Relaxed structures from a DFT study of W on Mo's site beside an adatom of H in free-standing monolayer 2H-MoSe2

They can include metastable forms and reference structures, such as a clean host or a free molecule. Learned potentials proposed many of the starting structures, and made any amorphous part.

A slab (HMo80Se162W, charge +1), relaxed in r2SCAN+rVV10:
244
Lattice="29.733 0 0 -14.8665 25.7495 0 0 0 19" pbc="T T F"
Se 6.607 1.91 7.744
Se 9.911 1.909 7.735
Se 13.216 1.909 7.736
Se 16.52 1.91 7.745
Se 4.957 4.77 7.747
Se 8.26 4.77 7.736
Se 11.563 4.77 7.733
Se 14.867 4.77 7.737
Se 18.169 4.769 7.748
Se 3.305 7.626 7.745
Se 6.609 7.63 7.736
Se 9.912 7.63 7.731
Se 13.215 7.63 7.732
Se 16.517 7.629 7.737
Se 19.82 7.627 7.746
Se -4.955 10.483 7.745
Se -1.651 10.482 7.745
Se 1.653 10.487 7.74
Se 4.957 10.489 7.735
Se 8.26 10.49 7.731
Se 11.563 10.49 7.73
Se 14.866 10.49 7.732
Se 18.169 10.489 7.735
Se 21.473 10.488 7.74
Se -6.608 13.348 7.735
Se -3.303 13.347 7.736
Se 0.001 13.348 7.735
Se 3.306 13.35 7.734
Se 6.609 13.351 7.733
Se 9.912 13.351 7.734
Se 13.214 13.351 7.734
Se 16.517 13.351 7.733
Se 19.821 13.35 7.734
Se -8.261 16.212 7.734
Se -4.956 16.211 7.733
Se -1.65 16.211 7.733
Se 1.655 16.212 7.734
Se 4.959 16.213 7.737
Se 8.262 16.213 7.74
Se 11.563 16.212 7.742
Se 14.865 16.212 7.74
Se 18.168 16.212 7.736
Se -9.915 19.076 7.74
Se -6.61 19.075 7.734
Se -3.303 19.074 7.732
Se 0.003 19.075 7.735
Se 3.309 19.076 7.741
Se 6.613 19.076 7.749
Se 16.515 19.074 7.748
Se -8.264 21.938 7.741
Se -4.957 21.937 7.734
Se -1.65 21.937 7.735
Se 1.657 21.938 7.742
Se -6.609 24.799 7.739
Se -3.303 24.798 7.735
Se 0.002 24.798 7.739
Se -0.005 1.906 7.797
Se 3.304 1.913 7.763
Se 19.825 1.911 7.766
Se 23.129 1.908 7.798
Se 26.425 1.909 7.84
Se -1.65 4.756 7.788
Se 1.654 4.762 7.766
Se 21.472 4.765 7.767
Se 24.774 4.76 7.787
Se -3.304 7.617 7.764
Se 0.002 7.622 7.756
Se 23.124 7.625 7.756
Se 9.915 19.076 7.758
Se 13.211 19.074 7.757
Se -11.571 21.939 7.755
Se 4.964 21.94 7.757
Se 8.268 21.939 7.776
Se 11.565 21.941 7.785
Se 14.861 21.934 7.773
Se -13.22 24.801 7.776
Se -9.916 24.801 7.752
Se 3.308 24.8 7.753
Se 6.613 24.802 7.779
Se 9.922 24.805 7.828
Se 13.206 24.806 7.828
Mo 3.312 0.008 9.421
Mo 6.61 0.003 9.402
Mo 9.912 0.002 9.393
Mo 13.214 0.002 9.393
Mo 16.515 0.003 9.403
Mo 19.815 0.004 9.423
Mo 1.663 2.863 9.436
Mo 4.963 2.866 9.409
Mo 8.263 2.864 9.395
Mo 11.563 2.863 9.392
Mo 14.864 2.864 9.396
Mo 18.164 2.865 9.41
Mo 21.466 2.865 9.437
Mo -3.304 5.721 9.437
Mo 0.01 5.725 9.427
Mo 3.311 5.724 9.41
Mo 6.612 5.725 9.397
Mo 9.913 5.724 9.391
Mo 13.213 5.724 9.391
Mo 16.514 5.725 9.398
Mo 19.814 5.726 9.412
Mo 23.115 5.729 9.427
Mo -4.958 8.582 9.412
Mo -1.649 8.581 9.412
Mo 1.657 8.584 9.404
Mo 4.96 8.584 9.396
Mo 8.262 8.584 9.39
Mo 11.563 8.584 9.388
Mo 14.864 8.584 9.391
Mo 18.166 8.585 9.397
Mo 21.469 8.586 9.404
Mo -6.609 11.443 9.397
Mo -3.303 11.442 9.398
Mo 0.002 11.443 9.396
Mo 3.307 11.444 9.393
Mo 6.61 11.444 9.39
Mo 9.912 11.443 9.389
Mo 13.214 11.443 9.389
Mo 16.516 11.444 9.391
Mo 19.819 11.445 9.393
Mo -8.26 14.304 9.391
Mo -4.956 14.304 9.391
Mo -1.651 14.304 9.391
Mo 1.654 14.304 9.391
Mo 4.957 14.304 9.391
Mo 8.26 14.303 9.393
Mo 11.563 14.302 9.394
Mo 14.866 14.302 9.393
Mo 18.169 14.304 9.392
Mo -9.912 17.165 9.393
Mo -6.608 17.166 9.39
Mo -3.303 17.166 9.389
Mo 0.001 17.166 9.39
Mo 3.306 17.165 9.394
Mo 6.609 17.163 9.399
Mo 9.912 17.161 9.404
Mo 13.214 17.16 9.404
Mo 16.518 17.162 9.399
Mo -11.564 20.026 9.405
Mo -8.26 20.028 9.395
Mo -4.956 20.028 9.39
Mo -1.651 20.028 9.39
Mo 1.653 20.028 9.396
Mo 4.957 20.026 9.406
Mo 8.26 20.02 9.417
Mo 11.564 20.022 9.426
Mo 14.867 20.017 9.417
Mo -13.215 22.884 9.426
Mo -9.912 22.891 9.406
Mo -6.607 22.89 9.395
Mo -3.303 22.89 9.391
Mo 0 22.89 9.395
Mo 3.304 22.89 9.407
Mo 6.606 22.888 9.427
W 0.017 0.003 9.456
Mo 23.113 0.004 9.458
Mo 26.427 0.012 9.515
Mo -1.639 2.869 9.471
Mo 24.758 2.873 9.471
Mo 9.911 22.875 9.454
Mo 13.221 22.87 9.453
Se 11.563 4.771 11.049
Se 9.914 7.632 11.047
Se 13.212 7.632 11.048
Se 8.262 10.491 11.047
Se 11.563 10.49 11.046
Se 14.864 10.491 11.048
Se 6.608 13.349 11.049
Se 9.911 13.346 11.049
Se 13.215 13.346 11.05
Se 16.518 13.349 11.049
Se -6.608 13.354 11.05
Se 0.002 13.354 11.05
Se 3.305 13.352 11.049
Se 19.821 13.352 11.049
Se -8.258 16.211 11.048
Se -4.955 16.213 11.047
Se -1.652 16.213 11.047
Se 1.651 16.211 11.048
Se -6.605 19.072 11.048
Se -3.303 19.073 11.046
Se -0.002 19.072 11.049
Se -4.954 21.934 11.049
Se -1.654 21.934 11.049
Se -3.304 24.796 11.05
Se 0.033 1.912 11.116
Se 3.329 1.914 11.08
Se 6.621 1.91 11.06
Se 9.915 1.909 11.051
Se 13.211 1.909 11.051
Se 16.506 1.91 11.061
Se 19.799 1.913 11.081
Se 23.093 1.916 11.116
Se -1.632 4.806 11.103
Se 1.672 4.78 11.082
Se 4.97 4.776 11.063
Se 8.266 4.772 11.052
Se 14.859 4.772 11.053
Se 18.156 4.776 11.065
Se 21.454 4.784 11.083
Se 24.756 4.809 11.103
Se -3.303 7.645 11.077
Se 0.011 7.645 11.071
Se 3.314 7.638 11.061
Se 6.615 7.634 11.052
Se 16.511 7.634 11.053
Se 19.811 7.639 11.062
Se 23.115 7.647 11.072
Se -4.957 10.498 11.059
Se -1.649 10.498 11.059
Se 1.657 10.497 11.055
Se 4.96 10.494 11.05
Se 18.166 10.494 11.051
Se 21.469 10.498 11.055
Se -3.303 13.354 11.05
Se 4.954 16.207 11.052
Se 8.258 16.203 11.056
Se 11.563 16.2 11.058
Se 14.869 16.202 11.056
Se 18.173 16.207 11.052
Se -9.906 19.069 11.054
Se 3.3 19.069 11.055
Se 6.601 19.061 11.065
Se 9.908 19.055 11.073
Se 13.219 19.054 11.073
Se 16.526 19.059 11.064
Se -11.552 21.927 11.069
Se -8.253 21.933 11.055
Se 1.646 21.932 11.056
Se 4.944 21.927 11.07
Se 8.242 21.908 11.09
Se 11.566 21.906 11.105
Se 14.887 21.905 11.09
Se 9.835 24.745 11.129
Se 13.289 24.749 11.124
Se -13.184 24.789 11.094
Se -9.896 24.796 11.067
Se -6.601 24.796 11.054
Se -0.007 24.796 11.054
Se 3.288 24.795 11.068
Se 6.576 24.79 11.094
Se 26.426 2.076 11.189
H 26.384 0.349 11.27

A slab (HMo35Se72W, net moment 1 μB), relaxed in rev-vdW-DF2:
109
Lattice="19.8217 0 0 -9.9108 17.1661 0 0 0 19" pbc="T T F"
Se 3.304 1.907 7.249
Se 6.605 1.905 7.241
Se 9.902 1.903 7.233
Se 13.196 1.9 7.216
Se 4.952 4.769 7.245
Se 8.254 4.768 7.236
Se 11.559 4.77 7.231
Se 14.863 4.788 7.216
Se 3.302 7.629 7.249
Se 6.604 7.631 7.242
Se 9.909 7.633 7.235
Se 13.214 7.639 7.234
Se -4.952 10.491 7.244
Se 4.955 10.492 7.249
Se 8.257 10.493 7.245
Se 11.564 10.494 7.241
Se -6.608 13.353 7.247
Se -3.302 13.351 7.248
Se 9.911 13.351 7.248
Se -4.958 16.213 7.247
Se -1.651 16.209 7.244
Se -0.012 1.911 7.277
Se 16.522 1.905 7.294
Se -1.649 4.747 7.276
Se 1.649 4.766 7.256
Se -3.298 7.622 7.253
Se -0.001 7.621 7.258
Se -1.649 10.487 7.251
Se 1.653 10.49 7.252
Se 0.004 13.35 7.251
Se 3.311 13.356 7.258
Se 6.608 13.355 7.255
Se -8.263 16.215 7.254
Se 1.661 16.212 7.253
Se 4.975 16.221 7.276
Se 8.25 16.221 7.277
Mo 3.307 0.002 8.924
Mo 6.608 -0.001 8.916
Mo 9.911 0.002 8.915
Mo 13.222 0.008 8.926
Mo 1.666 2.863 8.929
Mo 4.959 2.861 8.917
Mo 8.258 2.861 8.91
Mo 11.553 2.859 8.901
Mo 14.824 2.886 8.86
Mo 0.002 5.717 8.937
Mo 3.305 5.722 8.923
Mo 6.607 5.722 8.913
Mo 9.908 5.724 8.904
Mo 13.212 5.731 8.901
Mo 16.515 5.712 8.926
Mo -1.651 8.582 8.926
Mo 1.653 8.582 8.925
Mo 4.956 8.583 8.919
Mo 8.259 8.583 8.913
Mo 11.562 8.584 8.91
Mo 14.864 8.582 8.915
Mo -6.606 11.443 8.916
Mo -3.303 11.443 8.92
Mo 0.001 11.444 8.924
Mo 3.305 11.444 8.925
Mo 6.608 11.443 8.922
Mo 9.913 11.441 8.917
Mo -4.955 14.305 8.919
Mo -1.65 14.305 8.92
Mo 1.653 14.306 8.925
Mo 4.961 14.306 8.936
Mo 8.265 14.292 8.929
Mo 11.562 14.301 8.924
W -9.904 17.162 8.942
Mo 16.525 0.005 8.977
Mo 18.169 2.852 8.977
Se 0.032 1.906 10.617
Se 3.32 1.907 10.598
Se 6.613 1.908 10.587
Se 9.91 1.912 10.583
Se 13.215 1.925 10.576
Se -1.655 4.784 10.618
Se 1.662 4.769 10.604
Se 4.962 4.769 10.59
Se 8.262 4.769 10.581
Se 11.56 4.77 10.571
Se 14.851 4.759 10.576
Se -3.31 7.627 10.592
Se 0.001 7.632 10.6
Se 3.307 7.63 10.595
Se 6.61 7.628 10.587
Se 9.911 7.627 10.581
Se 13.21 7.628 10.583
Se -4.956 10.488 10.589
Se -1.653 10.491 10.596
Se 1.653 10.49 10.596
Se 4.957 10.487 10.595
Se 8.262 10.485 10.589
Se 11.565 10.485 10.587
Se -6.604 13.347 10.592
Se 3.302 13.349 10.6
Se 6.612 13.342 10.604
Se 9.919 13.338 10.598
Se -3.303 13.351 10.592
Se -0.001 13.352 10.596
Se -8.246 16.205 10.606
Se -4.95 16.212 10.592
Se -1.65 16.214 10.589
Se 1.651 16.22 10.592
Se 4.94 16.207 10.618
Se 8.276 16.186 10.617
Se 16.595 1.863 10.757
H 17.631 1.264 11.784

A slab (HMo80Se162W, net moment 1 μB), relaxed in r2SCAN+rVV10:
244
Lattice="29.733 0 0 -14.8665 25.7495 0 0 0 19" pbc="T T F"
Se 13.212 1.905 7.247
Se 16.514 1.903 7.245
Se 19.812 1.901 7.243
Se 23.102 1.891 7.227
Se 11.56 4.768 7.248
Se 14.863 4.767 7.243
Se 18.166 4.767 7.239
Se 21.472 4.77 7.239
Se 24.779 4.797 7.227
Se 13.212 7.63 7.246
Se 16.516 7.631 7.241
Se 19.821 7.634 7.239
Se 23.126 7.642 7.243
Se 14.864 10.493 7.246
Se 18.169 10.494 7.243
Se 21.475 10.496 7.245
Se 16.517 13.354 7.248
Se 19.823 13.355 7.247
Se -0.012 1.91 7.303
Se 3.304 1.909 7.27
Se 6.607 1.908 7.259
Se 9.91 1.906 7.251
Se 26.434 1.905 7.326
Se -1.647 4.745 7.302
Se 1.649 4.765 7.28
Se 4.953 4.77 7.266
Se 8.257 4.769 7.255
Se -3.296 7.623 7.27
Se 0 7.619 7.279
Se 3.302 7.627 7.27
Se 6.606 7.63 7.261
Se 9.908 7.63 7.252
Se -4.951 10.491 7.255
Se -1.649 10.486 7.267
Se 1.651 10.486 7.266
Se 4.954 10.49 7.264
Se 8.257 10.492 7.258
Se 11.56 10.492 7.251
Se 0.002 13.349 7.264
Se -6.604 13.353 7.251
Se -3.3 13.35 7.259
Se 3.304 13.35 7.265
Se 6.606 13.352 7.262
Se 9.909 13.353 7.258
Se 13.212 13.354 7.252
Se -8.258 16.214 7.251
Se -4.953 16.213 7.254
Se -1.649 16.211 7.259
Se 1.654 16.211 7.263
Se 4.957 16.213 7.265
Se 8.259 16.214 7.264
Se 11.56 16.215 7.26
Se 14.865 16.214 7.255
Se 18.17 16.214 7.251
Se -9.912 19.075 7.255
Se -6.607 19.074 7.253
Se -3.302 19.073 7.255
Se 0.003 19.072 7.259
Se 3.307 19.074 7.264
Se 6.611 19.076 7.271
Se 9.912 19.076 7.27
Se 13.212 19.075 7.266
Se 16.518 19.074 7.259
Se -11.567 21.937 7.263
Se -8.261 21.936 7.256
Se -4.956 21.934 7.253
Se -1.651 21.933 7.254
Se 1.655 21.932 7.259
Se 4.961 21.934 7.267
Se 8.268 21.94 7.279
Se 11.564 21.938 7.28
Se 14.865 21.933 7.27
Se -13.222 24.8 7.276
Se -9.915 24.798 7.263
Se -6.609 24.796 7.255
Se -3.304 24.794 7.251
Se 0 24.792 7.251
Se 3.306 24.791 7.255
Se 6.617 24.792 7.27
Se 9.933 24.803 7.301
Se 13.207 24.805 7.303
Mo 3.308 0.003 8.928
Mo 6.609 0 8.915
Mo 9.912 -0.001 8.909
Mo 13.214 -0.001 8.907
Mo 16.517 -0.001 8.907
Mo 19.819 0.002 8.912
Mo 23.13 0.001 8.932
Mo 1.668 2.862 8.939
Mo 4.962 2.861 8.922
Mo 8.262 2.861 8.912
Mo 11.563 2.861 8.906
Mo 14.864 2.861 8.902
Mo 18.165 2.861 8.9
Mo 21.461 2.858 8.895
Mo 24.722 2.893 8.852
Mo -3.303 5.717 8.932
Mo 0.003 5.717 8.945
Mo 3.306 5.722 8.93
Mo 6.61 5.723 8.917
Mo 9.912 5.722 8.909
Mo 13.214 5.722 8.902
Mo 16.516 5.723 8.897
Mo 19.817 5.725 8.893
Mo 23.122 5.734 8.895
Mo -4.958 8.585 8.912
Mo -1.652 8.583 8.929
Mo 1.653 8.582 8.929
Mo 4.957 8.583 8.921
Mo 8.26 8.583 8.914
Mo 11.563 8.583 8.906
Mo 14.866 8.584 8.9
Mo 18.169 8.585 8.897
Mo 21.471 8.588 8.9
Mo -6.608 11.446 8.907
Mo -3.303 11.444 8.917
Mo 0 11.443 8.922
Mo 3.304 11.444 8.923
Mo 6.608 11.444 8.918
Mo 9.911 11.444 8.912
Mo 13.215 11.444 8.906
Mo 16.518 11.445 8.902
Mo 19.821 11.446 8.902
Mo -8.259 14.306 8.907
Mo -4.955 14.306 8.912
Mo -1.651 14.305 8.918
Mo 1.652 14.305 8.921
Mo 4.956 14.305 8.921
Mo 8.26 14.305 8.918
Mo 11.563 14.304 8.914
Mo 14.867 14.304 8.909
Mo 18.171 14.305 8.906
Mo -9.91 17.166 8.909
Mo -6.607 17.166 8.91
Mo -3.303 17.166 8.913
Mo 0.001 17.166 8.918
Mo 3.304 17.166 8.921
Mo 6.608 17.166 8.923
Mo 9.912 17.165 8.923
Mo 13.215 17.164 8.917
Mo 16.52 17.164 8.912
Mo -11.561 20.026 8.915
Mo -8.258 20.027 8.911
Mo -4.955 20.027 8.911
Mo -1.651 20.027 8.913
Mo 1.652 20.027 8.918
Mo 4.957 20.028 8.925
Mo 8.261 20.027 8.929
Mo 11.564 20.025 8.929
Mo 14.87 20.022 8.922
Mo -9.911 22.888 8.917
Mo -6.607 22.888 8.911
Mo -3.303 22.888 8.91
Mo 0 22.888 8.912
Mo 3.304 22.888 8.917
Mo 6.608 22.888 8.929
Mo 9.917 22.888 8.945
Mo 13.222 22.874 8.938
Mo 16.518 22.883 8.928
Mo 26.436 0.001 8.989
Mo -1.649 2.854 8.99
W -14.859 25.745 8.95
Se 21.468 4.772 10.546
Se 0.037 1.904 10.609
Se 3.324 1.906 10.588
Se 6.617 1.906 10.574
Se 9.916 1.907 10.566
Se 13.216 1.908 10.562
Se 16.516 1.91 10.56
Se 19.816 1.915 10.561
Se 23.121 1.926 10.558
Se -1.656 4.788 10.611
Se 1.665 4.77 10.597
Se 4.965 4.769 10.58
Se 8.266 4.768 10.57
Se 11.566 4.768 10.562
Se 14.867 4.769 10.557
Se 18.168 4.771 10.553
Se 24.759 4.763 10.558
Se -3.313 7.633 10.58
Se 0.001 7.636 10.591
Se 3.309 7.632 10.584
Se 6.612 7.63 10.575
Se 9.915 7.629 10.566
Se 13.217 7.629 10.56
Se 16.519 7.629 10.555
Se 19.819 7.63 10.553
Se 23.116 7.631 10.561
Se -4.961 10.492 10.569
Se -1.655 10.494 10.581
Se 1.653 10.493 10.58
Se 4.959 10.491 10.578
Se 8.263 10.49 10.572
Se 11.566 10.489 10.565
Se 14.868 10.489 10.56
Se 18.17 10.489 10.557
Se 21.47 10.491 10.56
Se 9.913 13.349 10.572
Se 13.217 13.348 10.566
Se 16.52 13.349 10.562
Se -6.609 13.352 10.566
Se -3.306 13.353 10.573
Se -0.001 13.353 10.578
Se 3.304 13.352 10.579
Se 6.609 13.351 10.576
Se 19.822 13.35 10.562
Se -8.259 16.211 10.565
Se -4.957 16.213 10.568
Se -1.653 16.213 10.573
Se 1.651 16.213 10.577
Se 4.955 16.212 10.579
Se 8.26 16.21 10.578
Se 11.566 16.207 10.575
Se 14.87 16.207 10.57
Se 18.173 16.209 10.566
Se -9.908 19.07 10.569
Se -6.606 19.073 10.568
Se -3.304 19.074 10.569
Se -0.001 19.075 10.573
Se 3.302 19.074 10.578
Se 6.606 19.072 10.585
Se 9.912 19.068 10.584
Se 13.219 19.065 10.579
Se 16.524 19.066 10.574
Se -11.557 21.929 10.577
Se -8.256 21.933 10.57
Se -4.954 21.934 10.568
Se -1.652 21.936 10.568
Se 1.649 21.936 10.573
Se 4.951 21.936 10.581
Se 8.255 21.931 10.59
Se 11.568 21.923 10.597
Se 14.878 21.917 10.588
Se -13.201 24.788 10.595
Se -9.903 24.794 10.577
Se -6.603 24.795 10.569
Se -3.302 24.796 10.565
Se -0.001 24.798 10.566
Se 3.3 24.8 10.569
Se 6.599 24.803 10.579
Se 9.892 24.789 10.611
Se 13.237 24.766 10.609
Se 26.507 1.862 10.765
H 27.513 1.281 11.773

A slab (HMo35Se72W, charge -1), relaxed in rev-vdW-DF2:
109
Lattice="19.8217 0 0 -9.9108 17.1661 0 0 0 19" pbc="T T F"
Se 3.301 1.905 7.246
Se 6.603 1.904 7.238
Se 9.902 1.9 7.225
Se 13.195 1.895 7.197
Se 4.949 4.767 7.244
Se 8.254 4.767 7.231
Se 11.56 4.77 7.218
Se 14.867 4.792 7.197
Se -3.296 7.626 7.243
Se 3.298 7.628 7.249
Se 6.603 7.632 7.24
Se 9.909 7.635 7.231
Se 13.216 7.64 7.225
Se -4.952 10.494 7.24
Se -1.65 10.49 7.249
Se 4.953 10.496 7.249
Se 8.257 10.497 7.244
Se 11.564 10.495 7.238
Se 0.002 13.35 7.249
Se -6.609 13.356 7.246
Se -3.303 13.351 7.245
Se 9.912 13.355 7.246
Se -4.96 16.212 7.246
Se -1.653 16.207 7.24
Se 1.659 16.208 7.243
Se -0.021 1.908 7.282
Se 16.537 1.897 7.259
Se -1.654 4.74 7.274
Se 1.643 4.762 7.254
Se -0.006 7.616 7.258
Se 1.651 10.491 7.253
Se 3.312 13.363 7.258
Se 6.608 13.362 7.254
Se -8.267 16.217 7.257
Se 4.979 16.228 7.274
Se 8.248 16.231 7.282
Mo 14.845 2.873 8.816
Mo 3.308 0.002 8.924
Mo 9.909 -0.001 8.907
Mo 13.211 0.016 8.911
Mo 1.665 2.858 8.924
Mo 4.957 2.857 8.915
Mo 8.26 2.859 8.904
Mo 11.559 2.857 8.885
Mo 0 5.712 8.934
Mo 3.301 5.72 8.92
Mo 6.607 5.721 8.908
Mo 9.909 5.723 8.895
Mo 13.216 5.728 8.885
Mo 16.502 5.717 8.911
Mo -4.956 8.585 8.907
Mo -1.655 8.586 8.922
Mo 1.649 8.582 8.923
Mo 4.954 8.584 8.917
Mo 8.26 8.584 8.908
Mo 11.565 8.583 8.903
Mo -6.605 11.444 8.913
Mo -3.303 11.445 8.917
Mo -0.002 11.445 8.923
Mo 3.303 11.447 8.923
Mo 6.607 11.448 8.92
Mo 9.915 11.444 8.915
Mo -4.954 14.304 8.917
Mo -1.652 14.304 8.917
Mo 1.648 14.307 8.922
Mo 4.965 14.31 8.934
Mo 8.269 14.295 8.924
Mo 11.563 14.301 8.924
Mo -3.303 17.164 8.913
Mo 16.533 0.037 8.986
Mo 18.145 2.829 8.986
W -9.904 17.162 8.951
Se 0.02 1.902 10.627
Se 3.316 1.906 10.599
Se 6.615 1.907 10.582
Se 9.921 1.911 10.573
Se 13.243 1.933 10.557
Se 14.858 4.731 10.557
Se -1.669 4.78 10.608
Se 1.657 4.762 10.601
Se 4.96 4.767 10.584
Se 8.266 4.768 10.574
Se 11.569 4.765 10.555
Se -3.315 7.621 10.583
Se -0.005 7.628 10.595
Se 3.304 7.628 10.591
Se 6.611 7.627 10.582
Se 9.914 7.624 10.574
Se 13.216 7.619 10.573
Se -4.956 10.485 10.584
Se -1.656 10.492 10.595
Se 1.651 10.491 10.594
Se 4.957 10.491 10.591
Se 8.262 10.487 10.584
Se 11.566 10.483 10.582
Se -6.604 13.346 10.59
Se 9.918 13.341 10.599
Se -3.303 13.351 10.589
Se -0.004 13.354 10.595
Se 3.302 13.356 10.596
Se 6.615 13.35 10.601
Se -8.244 16.204 10.609
Se -4.949 16.212 10.59
Se -1.648 16.216 10.584
Se 1.653 16.226 10.583
Se 4.937 16.221 10.609
Se 8.274 16.198 10.627
Se 16.627 1.845 10.804
H 17.76 1.19 11.803
